Relaxed point defects in AgZnSnLiTe4 (I-4)

Each is one defect in a periodic cell, named by the atoms that it adds and removes. Nearby atoms may have rearranged, and its site needn't be the most stable one. Unless it was free, the lattice is the bulk crystal's, which may come from another functional.

One interstitial H atom (Ag6HLi6Sn6Te24Zn6, charge +1), loosely relaxed in r2SCAN+rVV10:
49
Lattice="-9.5882 3.1961 -6.0911 -3.1961 9.5882 6.0911 3.1961 9.5882 -6.0911" pbc="T T T"
Zn -6.408 9.559 -9.149
Te -5.059 14.268 -7.827
Te -4.867 7.997 -7.712
Te -8.011 11.115 -7.744
Te -1.581 11.113 -7.694
Te -8 17.566 -7.674
H -4.335 15.305 -6.636
Sn -6.432 6.376 -6.097
Ag -3.229 9.544 -6.103
Sn -6.557 12.664 -5.988
Te -4.792 4.841 -4.473
Te -8.024 7.97 -4.47
Te -1.63 7.954 -4.482
Te -4.783 11.194 -4.48
Te 1.586 11.216 -4.497
Te -8.084 14.362 -4.455
Te -8.039 20.738 -4.452
Te -1.635 14.289 -4.448
Te -4.834 17.628 -4.441
Li -6.325 3.155 -3.05
Zn -3.185 6.378 -3.073
Zn -9.721 6.504 -3.146
Li -0.015 15.973 -3.054
Li -6.432 9.607 -3.02
Li -0.035 9.598 -3.043
Zn -9.655 12.787 -3.03
Zn -3.266 12.778 -3.018
Li -6.428 15.954 -3.019
Zn -3.191 19.17 -3.038
Te -4.727 8.006 -1.686
Te -1.652 4.813 -1.632
Te -8.056 11.242 -1.625
Te -1.659 11.228 -1.636
Te -11.208 14.343 -1.603
Te -4.796 14.352 -1.606
Te -1.644 17.59 -1.627
Sn -3.218 3.189 -0.036
Ag -0.046 6.373 0.003
Sn -9.608 9.624 -0.009
Sn -3.204 9.616 -0.001
Ag -6.427 12.787 0.006
Ag -0.06 12.787 -0.004
Sn -3.213 15.978 -0.008
Ag -0.03 19.146 0.004
Ag -6.067 6.715 0.295
Te -1.6 8.026 1.605
Te -4.852 11.151 1.613
Te -1.608 14.414 1.618
Li -3.221 12.769 3.043

One interstitial H atom (Ag6HLi6Sn6Te24Zn6, charge -1), loosely relaxed in r2SCAN+rVV10:
49
Lattice="-9.5882 3.1961 -6.0911 -3.1961 9.5882 6.0911 3.1961 9.5882 -6.0911" pbc="T T T"
Zn -6.452 9.586 -9.214
Li -3.194 12.753 -9.152
Zn -6.395 15.798 -9.175
Te -4.883 8.007 -7.798
Te -7.894 17.515 -7.804
Te -7.942 11.123 -7.661
Te -1.56 11.257 -7.669
Te -4.777 14.382 -7.665
Ag -3.334 9.707 -6.257
Sn -6.393 6.396 -6.118
Ag 3.098 9.619 -6.062
Sn -6.371 12.761 -6.096
Sn -6.433 19.144 -6.096
Ag -3.177 15.904 -5.961
Ag -9.556 9.633 -5.905
Te -1.705 8.101 -4.681
Te -8.056 14.3 -4.507
Te -4.781 17.626 -4.473
Te -8.046 20.751 -4.508
Te -4.78 4.874 -4.443
Te -8.03 7.869 -4.435
Te 1.511 11.149 -4.411
Te -4.836 11.163 -4.436
Te -1.655 14.244 -4.373
Zn -3.159 6.524 -3.153
Li -6.419 15.953 -3.098
H -0.198 6.204 -2.983
Li -6.42 9.496 -2.977
Li -0.046 9.475 -3.022
Zn -9.606 12.748 -3.024
Zn -3.268 12.755 -3.019
Li -0.107 15.914 -2.976
Zn -3.304 19.246 -2.994
Te -1.193 5.204 -1.997
Te -1.683 17.648 -1.658
Te -4.766 7.875 -1.556
Te -1.704 11.124 -1.638
Te -8.033 11.19 -1.594
Te -11.167 14.322 -1.594
Te -4.841 14.33 -1.61
Ag 0.073 12.682 -0.183
Sn -3.016 3.406 -0.081
Sn -3.243 16.007 -0.07
Sn -3.238 9.552 0.042
Ag -6.443 12.783 0.047
Te -1.459 14.411 1.378
Te -4.842 11.149 1.648
Te -1.649 7.986 1.703
Li -3.031 12.758 2.879

One interstitial H atom (Ag6HLi6Sn6Te24Zn6, charge -3), loosely relaxed in r2SCAN+rVV10:
49
Lattice="-9.5882 3.1961 -6.0911 -3.1961 9.5882 6.0911 3.1961 9.5882 -6.0911" pbc="T T T"
Zn -6.234 9.677 -9.073
Zn -6.829 15.702 -9.116
Te -1.565 11.093 -7.853
Te -4.689 7.958 -7.844
Te -4.989 14.323 -7.799
Te -7.933 11.008 -7.51
Sn -6.605 19.006 -6.4
Ag -3.141 9.528 -6.17
Sn -6.499 6.713 -5.99
Sn -6.329 12.699 -6.004
Ag -9.514 15.999 -5.424
Te 1.602 10.968 -4.777
Te -1.767 14.319 -4.755
Te -4.766 17.624 -4.619
Te -4.769 4.911 -4.549
Te -1.562 7.956 -4.464
Te -7.996 20.764 -4.519
Te -4.641 11.135 -4.424
Te -7.824 14.236 -4.26
Te -8.451 8.113 -3.831
Li -0.072 15.794 -3.255
Li -6.361 3.227 -3.155
Zn -3.173 6.331 -3.084
Zn -3.012 12.753 -3.054
Li 0.115 9.548 -2.968
Li -6.134 15.989 -3.041
Li -6.364 9.675 -2.886
Zn -9.48 12.645 -2.914
H -9.336 8.83 -2.485
Te 0.881 13.777 -1.776
Te -1.563 17.535 -1.756
Te -4.729 7.902 -1.678
Te -10.945 14.404 -1.66
Te -1.571 4.788 -1.604
Te -4.598 14.305 -1.583
Te -1.265 11.467 -1.548
Te -7.89 11.306 -1.396
Ag -12.586 12.694 -0.268
Ag -6.545 6.416 -0.238
Sn -3.061 9.64 -0.154
Sn -3.227 3.119 -0.111
Sn -3.083 16.011 -0.001
Ag -6.244 12.88 0.14
Ag -0.108 6.326 0.206
Te -4.727 11.11 1.613
Te -1.622 8.063 1.727
Te -1.641 14.528 1.859
Zn -6.365 9.523 2.889
Li -3.18 12.652 3.136

One interstitial H atom (Ag6HLi6Sn6Te24Zn6, charge -2, atomic moments summing to 0.6 μB), loosely relaxed in r2SCAN+rVV10:
49
Lattice="-9.5882 3.1961 -6.0911 -3.1961 9.5882 6.0911 3.1961 9.5882 -6.0911" pbc="T T T"
Zn -6.414 9.541 -9.201
Zn -6.402 15.789 -9.174
Li -3.194 12.752 -9.145
Te -4.832 7.985 -7.788
Te -7.901 17.524 -7.84
Te -7.901 11.122 -7.681
Te -1.517 11.272 -7.704
Te -4.789 14.371 -7.664
Ag -3.313 9.731 -6.329
Sn -6.38 6.402 -6.117
Ag 3.077 9.588 -6.054
Sn -6.436 19.151 -6.115
Ag -9.529 9.637 -5.953
Sn -6.371 12.75 -6.037
Ag -3.212 15.881 -5.941
Te -1.789 8.221 -4.628
Te -4.805 11.084 -4.461
Te -8.106 14.327 -4.519
Te -4.792 17.643 -4.469
Te -8.039 20.742 -4.497
Te -4.78 4.891 -4.419
Te -8.039 7.872 -4.438
Te 1.497 11.14 -4.408
Te -1.68 14.209 -4.371
Zn -3.186 6.598 -3.154
H -0.213 6.215 -3.063
Li -6.419 15.928 -3.126
Li -6.424 9.501 -2.963
Li -0.058 9.474 -2.991
Zn -3.31 12.709 -3.018
Zn -9.618 12.766 -3.021
Li -0.126 15.923 -3.018
Zn -3.249 19.234 -3.005
Te -1.205 5.229 -2.041
Te -4.874 14.299 -1.666
Te -1.669 17.636 -1.666
Te -1.693 11.146 -1.623
Te -8.029 11.219 -1.591
Te -11.179 14.302 -1.551
Te -4.797 7.874 -1.5
Ag 0.091 12.709 -0.201
Sn -3.004 3.419 -0.079
Sn -3.227 9.566 0.046
Sn -3.271 15.988 0.021
Ag -6.443 12.821 0.053
Te -1.378 14.323 1.446
Te -4.833 11.175 1.635
Te -1.626 7.978 1.684
Li -3.017 12.747 2.917

One interstitial H atom (Ag6HLi6Sn6Te24Zn6, atomic moments summing to 0.6 μB), loosely relaxed in r2SCAN+rVV10:
49
Lattice="-9.5882 3.1961 -6.0911 -3.1961 9.5882 6.0911 3.1961 9.5882 -6.0911" pbc="T T T"
Zn -6.378 9.655 -9.147
Zn -6.405 15.929 -9.14
Te -4.862 8.032 -7.748
Te -7.939 11.187 -7.698
Te -1.571 11.185 -7.697
Te -4.803 14.417 -7.701
Te -7.954 17.549 -7.735
Ag -3.288 9.656 -6.153
Sn -6.422 6.424 -6.103
Ag -9.578 9.65 -6.074
Ag 3.153 9.605 -6.093
Sn -6.384 12.817 -6.087
Ag -3.17 15.947 -6.063
Sn -6.405 19.173 -6.102
Te -1.626 8.082 -4.567
Te -4.787 4.888 -4.468
Te -8.062 7.954 -4.474
Te -4.81 11.229 -4.454
Te -8.036 14.358 -4.472
Te -4.765 17.619 -4.502
Te -8.005 20.775 -4.502
Te 1.598 11.174 -4.429
Te -1.671 14.339 -4.386
Zn -3.153 6.497 -3.166
H -0.2 5.102 -3.059
Li -6.4 16.005 -3.069
Li -6.372 3.198 -3.041
Li -6.403 9.547 -3.028
Li -0.027 9.59 -2.986
Zn -9.599 12.78 -3.048
Zn -3.272 12.807 -3.015
Li -0.029 15.973 -3.029
Zn -3.254 19.205 -3.043
Te -1.446 4.969 -1.84
Te -1.644 17.646 -1.662
Te -4.741 7.915 -1.615
Te -8.036 11.206 -1.631
Te -1.699 11.215 -1.621
Te -11.163 14.348 -1.614
Te -4.835 14.366 -1.592
Ag 0.016 12.739 -0.078
Sn -3.238 16.049 -0.071
Sn -3.175 3.239 0.025
Sn -3.233 9.583 0.004
Ag -6.468 12.793 0.017
Te -1.513 14.503 1.505
Te -1.601 8.029 1.624
Te -4.862 11.158 1.605
Li -3.079 12.709 2.882
